Relaxed structures: amorphous SiO2/HfO2 with an oxide layer of 75% Sc and 25% Hg

Each slab has the added oxide between SiO2 below and HfO2 above. Learned potentials melted, quenched and relaxed it. DFT then relaxed only its middle, for up to 12 steps.

A slab (Hf24Hg2O107Sc6Si24), relaxed in r2SCAN:
163
Lattice="10.5 0 0 0 10.5 0 0 0 29" pbc="T T F"
O 5.563 3.87 5.34
O 8.309 4.967 5.354
O 2.836 3.386 5.574
O 0.028 6.51 5.614
O 0.514 9.245 5.729
O 0.252 3.848 5.837
O 1.137 1.319 6.032
Si 7.028 4.199 6.042
Si 9.777 5.136 6.076
O 6.629 0.207 6.234
Si 4.324 3.213 6.216
O 9.182 0.542 6.253
O 4.456 1.588 6.345
O 7.637 2.713 6.25
Si 1.472 2.885 6.31
Si 0.607 7.782 6.444
O 4.326 9.26 6.393
Si 0.201 0.11 6.565
Si 7.81 1.194 6.75
Si 5.103 0.162 6.786
O 2.194 7.564 6.762
O 6.644 5.121 7.337
Si 3.623 8.075 7.332
O 4.559 6.758 7.546
O 4.365 4.037 7.639
O 9.522 5.233 7.663
O 10.154 7.907 7.767
O 1.792 2.909 7.902
Si 5.218 5.362 8.105
O 0.399 10.289 8.186
O 5.194 0.178 8.394
O 7.838 1.337 8.352
O 3.38 8.829 8.758
O 2.576 0.803 8.984
Si 10.381 8.952 8.999
O 10.413 1.892 9.205
Si 1.539 2.052 9.236
Si 9.328 5.12 9.22
Si 3.807 10.314 9.236
Si 8.84 2.096 9.463
O 8.599 3.704 9.474
O 5.607 5.566 9.679
O 8.25 6.209 9.707
O 8.958 9.281 9.777
O 0.256 5.5 9.902
O 0.836 8.189 10.063
Si 6.832 6.372 10.421
O 6.633 7.97 10.389
O 1.955 2.675 10.631
Si 7.697 9.15 10.805
O 4.089 10.34 10.825
Si 0.69 6.754 10.861
O 6.743 10.464 10.857
O 8.555 1.718 10.998
O 2.124 6.474 11.577
Si 5.382 0.346 11.663
O 5.079 1.973 11.792
O 6.932 5.816 11.983
O 10.045 6.88 11.96
Hg 6.193 3.803 12.069
Sc 3.081 2.569 12.176
O 3.782 4.453 12.265
O 8.143 8.831 12.353
Si 9.188 1.793 12.499
O 10.217 0.572 12.73
Si 2.585 5.425 12.734
O 9.756 3.281 12.821
O 1.296 4.538 13.132
O 5.391 10.116 13.078
Sc 8.698 6.928 13.263
O 7.89 1.556 13.511
Sc 7.225 10.011 13.81
O 2.548 2.088 13.957
Si 10.475 4.106 14.114
O 3.166 6.199 14.081
Sc 0.044 9.723 14.143
Hg 4.927 7.287 14.285
O 9.275 5.283 14.414
O 9.991 7.76 14.621
O 6.788 8.084 14.785
O 8.881 10.145 15.081
O 1.329 0.109 15.246
O 10.169 2.806 15.22
Si 2.43 1.258 15.319
O 0.916 4.85 15.514
O 6.592 0.523 15.625
O 3.906 0.569 15.551
Sc 8.503 1.494 15.551
Hf 10.015 6.431 16.139
Hf 2.705 5.806 16.166
O 3.499 7.623 16.183
Si 5.219 0.766 16.408
O 2.203 2.28 16.622
O 4.276 4.79 16.83
Sc 7.037 8.671 16.77
Hf 0.263 3.198 17.172
O 1.194 6.776 17.235
O 8.604 7.456 17.27
O 5.238 2.051 17.38
O 8.954 2.154 17.403
O 9.476 4.84 17.414
O 5.301 10.016 17.526
O 2.162 9.694 17.783
O 8.464 9.967 17.808
O 5.686 7.484 17.853
Hf 3.639 3.308 18.005
O 1.879 4.428 17.951
Hf 3.744 8.51 17.964
O 0.469 1.784 18.779
Hf 8.914 0.967 19.067
O 3.362 6.878 19.095
Hf 1.875 0.41 19.237
Hf 1.475 5.974 19.238
Hf 8.806 8.442 19.183
Hf 5.477 0.672 19.349
O 3.542 1.64 19.259
Hf 8.786 5.378 19.263
Hf 5.525 6 19.305
O 7.12 1.702 19.448
O 10.232 6.985 19.433
O 4.031 4.417 19.64
O 6.97 4.526 19.606
O 7.462 6.939 19.598
O 10.398 9.808 19.728
O 0.068 4.468 19.807
O 3.796 9.65 19.781
O 7.113 9.616 19.809
O 1.861 0.428 21.377
O 5.366 0.426 21.376
O 8.864 0.429 21.377
O 1.87 5.678 21.39
O 5.369 5.677 21.39
O 8.872 5.683 21.396
O 1.865 3.151 21.582
O 5.368 3.151 21.579
O 8.867 3.155 21.585
O 1.87 8.399 21.574
O 5.368 8.396 21.575
O 8.869 8.401 21.583
Hf 0.118 4.269 21.878
Hf 3.617 4.266 21.87
Hf 7.117 4.269 21.876
Hf 0.119 9.517 21.859
Hf 3.619 9.515 21.857
Hf 7.117 9.514 21.861
Hf 1.864 1.676 22.965
Hf 5.366 1.676 22.964
Hf 8.865 1.677 22.966
Hf 1.871 6.932 22.972
Hf 5.368 6.93 22.973
Hf 8.871 6.933 22.979
O 0.113 0.382 23.334
O 3.616 0.383 23.328
O 7.114 0.382 23.333
O 3.621 5.635 23.345
O 0.115 2.823 23.399
O 3.615 2.824 23.394
O 7.114 2.824 23.398
O 0.126 5.636 23.354
O 7.119 5.635 23.351
O 0.123 8.079 23.392
O 3.619 8.08 23.393
O 7.117 8.078 23.394

A slab (Hf24Hg2O107Sc6Si24), relaxed in r2SCAN:
163
Lattice="10.5 0 0 0 10.5 0 0 0 29" pbc="T T F"
O 8.124 0.929 5.362
O 7.974 6.078 5.506
O 0.269 1.223 5.634
O 9.106 3.44 5.562
O 7.489 8.835 5.579
O 5.513 0.102 5.675
Si 9.298 1.867 6
Si 7.098 10.354 6.023
O 2.879 0.58 6.174
O 4.642 2.486 6.266
Si 8.251 4.642 6.284
O 5.643 7.14 6.299
Si 7.268 7.373 6.259
O 1.047 9.253 6.438
O 6.774 4.021 6.484
O 4.247 4.987 6.521
Si 1.318 0.357 6.554
Si 4.408 0.924 6.558
O 2.831 7.26 6.618
Si 4.265 6.544 6.941
Si 5.257 3.793 6.953
Si 1.547 7.996 7.345
O 7.22 0.104 7.635
O 9.171 1.807 7.62
O 0.276 7.023 7.627
O 9.016 5.047 7.673
O 8.074 7.434 7.693
O 4.71 0.629 8.148
O 1.049 0.831 8.091
Si 9.333 6.546 8.247
O 5.75 8.758 8.452
O 5.366 3.629 8.566
O 4.401 6.579 8.563
Si 6.03 10.327 8.689
Si 10.263 1.562 8.772
O 2.059 8.61 8.752
O 2.837 3.448 9.125
O 0.196 3.053 9.222
Si 5.207 7.615 9.478
Si 4.325 3.621 9.797
O 9.312 6.641 9.86
O 9.769 0.704 10.036
Si 1.506 3.444 10.047
O 6.445 0.286 10.168
O 6.268 6.696 10.286
Si 2.562 8.643 10.276
O 4.145 8.388 10.425
O 1.305 4.908 10.649
O 4.47 2.347 10.796
O 4.543 4.883 10.806
O 2.238 10.152 10.756
O 1.836 7.484 11.121
O 1.673 2.305 11.188
O 9.755 8.852 11.181
Si 9.301 7.311 11.333
Si 5.831 5.645 11.509
Si 9.675 10.438 11.453
Si 6.696 0.135 11.766
Si 1.884 0.826 11.798
Si 1.424 6.069 11.763
O 8.264 0.342 12.119
O 6.824 4.6 12.208
O 10.345 6.37 12.217
O 7.968 7.24 12.202
O 6.218 9.184 12.176
O 0.43 0.382 12.417
Si 4.45 1.991 12.36
O 5.859 1.238 12.622
O 5.451 6.71 12.703
O 3.192 1.003 12.762
O 2.275 5.598 13.005
Si 6.621 7.838 12.956
O 4.321 3.202 13.445
Hg 9.268 4.636 13.57
O 0.867 3.282 13.982
Sc 6.257 3.985 14.218
O 7.984 2.944 14.355
Hf 2.563 4.118 14.389
O 6.97 8.122 14.459
Hg 0.102 1.682 15.01
O 9.539 6.349 15.162
O 6.426 5.425 15.518
O 5.989 0.328 15.627
O 2.234 5.549 15.713
O 9.239 0.416 15.754
Sc 4.169 1.256 15.763
Sc 7.724 6.981 15.824
O 2.71 10.466 15.779
Hf 7.487 1.552 15.897
Sc 0.774 6.885 15.885
O 5.805 2.948 15.975
O 3.07 3.115 16.062
O 0.853 8.404 17.168
O 7.697 8.383 17.312
O 8.032 3.116 17.38
Hf 6.134 4.524 17.448
O 4.244 8.453 17.48
O 0.619 3.299 17.562
Hf 2.389 4.517 17.624
O 4.304 5.41 17.624
O 7.874 5.738 17.615
O 0.576 5.828 17.603
Hf 2.529 9.768 17.65
O 0.749 0.456 17.701
O 7.635 0.52 17.69
O 4.292 0.603 17.657
Sc 5.951 9.653 17.788
Sc 9.481 9.858 17.769
Hf 9.506 4.412 18.103
O 5.895 3.002 18.846
O 2.697 2.999 18.956
Hf 4.274 7.078 19.016
Hf 0.791 1.842 19.093
Hf 0.765 7.229 19.143
Hf 7.731 7.192 19.127
Hf 4.301 1.804 19.231
Hf 7.735 1.858 19.174
O 2.476 8.263 19.247
O 9.532 8.302 19.167
O 6.004 8.258 19.298
O 2.435 5.719 19.444
O 9.458 0.544 19.528
O 9.479 3.043 19.523
O 6.078 5.736 19.466
O 2.518 0.51 19.56
O 6.015 0.531 19.634
O 9.502 5.767 19.628
O 0.753 1.646 21.23
O 4.253 1.653 21.227
O 7.753 1.653 21.229
O 0.757 6.896 21.234
O 4.254 6.905 21.231
O 7.753 6.906 21.234
O 0.756 4.37 21.424
O 4.254 4.378 21.427
O 7.758 4.38 21.422
O 0.754 9.62 21.415
O 4.255 9.627 21.429
O 7.753 9.627 21.427
Hf 2.503 0.24 21.708
Hf 6.004 0.244 21.714
Hf 9.505 0.243 21.709
Hf 2.504 5.492 21.716
Hf 6.006 5.496 21.712
Hf 9.508 5.494 21.715
Hf 0.754 2.903 22.815
Hf 4.253 2.905 22.812
Hf 7.754 2.909 22.811
Hf 0.754 8.158 22.813
Hf 4.253 8.155 22.818
Hf 7.754 8.159 22.818
O 2.503 1.61 23.18
O 6.001 1.615 23.183
O 9.503 1.613 23.182
O 2.502 4.052 23.244
O 6.007 4.056 23.237
O 9.504 4.055 23.241
O 2.507 6.863 23.188
O 6.002 6.865 23.186
O 9.504 6.865 23.187
O 2.499 9.305 23.239
O 6.005 9.307 23.246
O 9.508 9.307 23.238

A slab (Hf24Hg2O107Sc6Si24), relaxed in r2SCAN:
163
Lattice="10.5 0 0 0 10.5 0 0 0 29" pbc="T T F"
O 7.371 4.934 5.411
O 4.651 5.591 5.383
O 2.756 3.813 5.62
O 6.246 7.569 5.598
O 1.428 1.684 5.659
O 9.384 2.866 5.653
O 9.777 0.232 5.923
Si 6.162 5.963 5.9
O 4.251 1.66 6.085
Si 10.389 1.69 6.227
Si 8.045 3.649 6.24
Si 3.29 5.213 6.202
O 2.093 6.323 6.214
O 6.211 10.37 6.224
Si 2.782 2.344 6.307
O 6.855 2.518 6.263
O 8.3 8.687 6.371
Si 6.706 8.83 6.544
O 0.492 8.458 6.561
Si 5.757 1.38 6.698
Si 9.676 9.382 6.807
Si 1.117 7.121 7.253
O 6.214 5.723 7.506
O 8.59 4.231 7.68
O 3.717 4.89 7.732
O 10.267 6.33 7.739
O 10.495 1.789 7.859
O 2.528 2.356 7.926
O 6.161 8.542 8.041
O 5.701 1.542 8.311
O 9.468 9.701 8.377
O 0.676 4.146 8.543
Si 9.78 4.975 8.505
Si 5.046 5.304 8.538
O 2.06 7.514 8.524
Si 1.121 2.605 8.7
O 5.645 4.043 9.318
Si 5.563 2.467 9.637
O 5.201 6.6 9.567
Si 6.119 7.983 9.551
Si 9.091 9.019 9.811
O 7.74 8.024 9.928
O 9.323 5.189 10.047
O 1.386 1.925 10.13
Si 1.462 7.516 10.06
O 10.491 8.217 10.193
O 4.074 2.424 10.318
O 5.242 8.908 10.617
O 6.692 2.02 10.67
O 1.266 6.012 10.674
O 8.808 10.245 10.792
Si 2.81 1.671 10.91
O 2.636 8.176 10.926
O 3.215 0.137 11.04
Si 10.38 5.391 11.26
Si 3.813 9.172 11.366
Sc 7.892 1.035 11.805
O 0.185 3.942 11.944
O 2.373 2.392 12.307
O 9.715 6.444 12.322
O 10.295 1.352 12.599
Si 0.825 2.701 12.757
O 3.956 9.051 13.002
O 9.864 9.117 13.107
O 7.081 10.403 13.185
Si 10.209 7.527 13.438
O 1.645 10.249 13.496
Si 0.077 0.017 13.618
O 5.846 2.724 13.6
O 1.168 7.147 13.922
Hg 3.725 3.074 14.145
O 8.48 3.513 14.235
Sc 7.518 8.635 14.159
Si 3.069 9.85 14.173
O 1.019 2.931 14.322
O 6.62 6.859 14.336
O 3.859 0.706 14.5
Sc 5.853 0.631 14.656
Si 6.982 3.106 14.732
O 9.138 7.346 14.653
Hg 4.837 6.109 14.923
O 9.988 0.451 15.043
Sc 8.338 5.562 15.243
Sc 9.952 2.465 15.515
O 3.109 5.118 15.535
O 3.051 9.003 15.531
O 6.586 4.421 15.601
O 6.606 9.529 15.582
O 7.021 1.816 15.712
Sc 1.194 6.301 15.698
O 10.199 4.952 15.78
O 0.746 2.682 17.106
O 0.872 7.804 17.06
O 4.892 0.403 17.304
O 8.505 3.127 17.342
O 4.893 3.15 17.363
O 8.262 5.643 17.358
O 8.409 8.329 17.353
O 4.988 8.37 17.421
O 1.408 0.02 17.463
O 8.503 0.321 17.506
O 4.977 5.673 17.483
Hf 3.303 9.603 17.519
O 1.471 5.351 17.62
Hf 6.638 4.269 17.749
Hf 3.332 4.455 17.71
Hf 10.111 9.489 17.708
Hf 6.722 9.555 17.654
Hf 10.109 4.311 17.839
Hf 1.326 1.61 18.84
Hf 4.845 1.699 18.876
Hf 8.414 1.718 18.932
O 2.975 2.872 18.912
Hf 1.336 6.983 18.94
Hf 8.362 7.019 18.927
O 3.008 8.123 18.905
Hf 4.925 7.067 18.959
O 6.654 2.838 19.144
O 6.69 8.147 19.227
O 3.19 0.37 19.311
O 6.599 0.362 19.327
O 10.148 2.883 19.328
O 10.156 8.187 19.26
O 10.17 0.328 19.368
O 3.241 5.629 19.378
O 6.659 5.599 19.381
O 10.081 5.655 19.37
O 1.392 1.509 21.049
O 4.887 1.507 21.043
O 8.396 1.51 21.041
O 1.393 6.757 21.045
O 4.89 6.758 21.045
O 8.393 6.761 21.042
O 1.391 4.235 21.238
O 4.888 4.237 21.234
O 8.389 4.239 21.235
O 1.393 9.484 21.236
O 4.889 9.486 21.241
O 8.392 9.49 21.237
Hf 3.14 0.105 21.534
Hf 6.64 0.104 21.528
Hf 10.144 0.106 21.529
Hf 3.139 5.356 21.53
Hf 6.639 5.356 21.528
Hf 10.14 5.355 21.528
Hf 1.39 2.771 22.63
Hf 4.888 2.77 22.624
Hf 8.39 2.769 22.623
Hf 1.391 8.02 22.628
Hf 4.89 8.019 22.629
Hf 8.392 8.022 22.625
O 3.141 1.482 23.003
O 6.641 1.48 22.994
O 10.141 1.481 23
O 6.637 3.92 23.05
O 3.14 6.731 23
O 6.642 6.731 22.997
O 10.141 6.732 22.997
O 3.14 3.923 23.056
O 10.138 3.922 23.054
O 3.139 9.172 23.061
O 6.641 9.171 23.053
O 10.141 9.174 23.054

A slab (Hf24Hg2O107Sc6Si24), relaxed in r2SCAN:
163
Lattice="10.5 0 0 0 10.5 0 0 0 29" pbc="T T F"
O 0.847 8.879 5.274
O 0.932 1.259 5.49
O 0.265 6.257 5.601
O 2.784 7.264 5.617
Si 1.23 7.497 6.045
Si 0.783 10.255 6.126
O 1.045 3.868 6.195
O 5.348 8.243 6.227
O 8.918 4.305 6.264
O 4.71 5.647 6.354
Si 10.377 4.962 6.508
Si 4.135 7.156 6.474
Si 1.398 2.364 6.619
O 9.794 10.191 6.722
O 8.168 1.87 6.845
O 2.973 2.084 6.921
O 4.761 0.127 7.011
O 6.418 3.913 7.042
O 2.071 10.156 7.144
Si 7.937 3.423 7.219
O 7.31 9.97 7.227
Si 5.804 9.42 7.295
Si 8.584 0.428 7.469
Si 3.33 0.616 7.55
Si 5.347 4.935 7.67
O 1.03 7.616 7.674
O 0.608 2.029 8
O 3.703 7.353 8.033
O 10.328 5.417 8.07
O 4.253 4.157 8.579
O 5.888 6.121 8.692
O 8.192 3.64 8.792
Si 0.256 6.779 8.839
O 5.713 8.797 8.799
O 9.165 0.664 8.991
Si 4.938 7.411 9.089
O 3.46 0.611 9.158
Si 10.458 1.517 9.445
O 10.396 7.658 10.052
O 10.225 2.912 10.203
Si 8.857 3.811 10.235
Si 3.971 4.142 10.218
O 2.625 5.036 10.452
O 4.127 7.548 10.473
Si 4.142 1.098 10.598
O 9.378 5.264 10.589
O 0.389 0.575 10.725
O 3.608 2.64 10.724
O 5.791 1.235 10.763
Hg 8.41 7.399 10.809
O 7.757 3.043 11.13
O 5.294 4.63 11.06
O 6.529 6.963 11.335
O 3.592 0.067 11.68
O 8.235 0.597 11.657
Si 7.045 1.718 11.709
Hg 1.189 4.486 11.714
Si 9.783 0.178 11.898
Sc 3.468 8.638 11.969
Si 6.197 5.562 12.059
O 9.759 9.079 12.104
O 7.651 5.046 12.628
O 10.234 3.989 12.995
O 4.917 8.208 13.159
O 10.268 0.881 13.315
O 6.63 2.062 13.251
Si 8.954 4.783 13.511
O 5.374 5.536 13.454
Sc 10.484 7.983 13.519
O 1.904 8.413 13.474
O 9.456 6.24 14.203
Si 5.22 8.518 14.661
Si 10.022 0.366 14.829
O 6.719 9.213 14.793
O 8.405 4.035 14.89
O 9.999 9.262 14.864
Si 5.056 5.58 15.017
Sc 6.881 2.677 15.051
O 3.488 5.372 15.154
O 8.503 0.796 15.357
O 3.993 9.27 15.379
Sc 2.049 9.361 15.388
O 5.517 7.114 15.583
Sc 1.76 5.83 15.739
O 0.759 0.719 15.83
O 5.833 4.378 15.833
Si 7.249 10.316 15.816
O 6.098 0.961 15.994
O 1.122 7.66 16.023
Sc 9.001 5.567 16.121
O 0.285 4.599 16.179
O 7.403 9.664 17.318
O 7.366 6.001 17.515
O 2.087 9.588 17.6
O 7.225 2.672 17.653
O 1.947 2.594 17.781
O 1.983 5.93 17.762
O 9.939 2.526 17.883
O 4.709 2.604 17.883
O 4.767 6.064 17.888
O 9.899 6.253 17.853
O 4.923 9.563 17.94
O 10.059 9.564 17.871
Hf 0.763 0.857 18.001
Hf 5.966 4.316 18.041
Hf 5.91 7.752 17.977
Hf 5.911 0.952 18.089
Hf 0.782 7.885 18.076
Hf 0.738 4.185 18.155
Hf 3.296 2.572 19.339
Hf 8.542 2.594 19.294
Hf 3.337 6.024 19.349
Hf 8.545 6.128 19.34
O 7.407 7.899 19.314
Hf 3.376 9.577 19.287
Hf 8.655 9.611 19.289
O 7.423 0.797 19.43
O 2.18 0.773 19.496
O 7.404 4.386 19.516
O 2.221 7.831 19.492
O 2.182 4.308 19.655
O 9.915 4.367 19.742
O 4.74 7.783 19.734
O 4.678 0.846 19.776
O 9.949 0.811 19.753
O 4.71 4.334 19.761
O 9.935 7.852 19.797
O 3.549 2.589 21.435
O 8.796 2.587 21.431
O 3.544 6.081 21.437
O 8.794 6.081 21.439
O 3.548 9.58 21.438
O 8.796 9.578 21.437
O 0.822 2.584 21.631
O 6.073 2.583 21.627
O 0.82 6.083 21.64
O 6.071 6.081 21.634
O 0.822 9.58 21.634
O 6.072 9.581 21.631
Hf 4.96 0.833 21.921
Hf 10.21 0.832 21.918
Hf 4.956 4.332 21.919
Hf 10.207 4.332 21.924
Hf 4.957 7.83 21.921
Hf 10.207 7.832 21.927
Hf 2.294 2.583 23.019
Hf 7.544 2.583 23.015
Hf 2.293 6.081 23.023
Hf 7.542 6.081 23.022
Hf 2.293 9.581 23.022
Hf 7.542 9.58 23.02
O 1.147 0.833 23.445
O 3.587 0.834 23.39
O 6.397 0.834 23.445
O 8.836 0.835 23.385
O 3.585 4.332 23.393
O 6.394 4.331 23.445
O 8.836 4.331 23.395
O 3.584 7.831 23.392
O 6.394 7.832 23.447
O 8.834 7.832 23.397
O 1.144 4.33 23.451
O 1.144 7.834 23.454
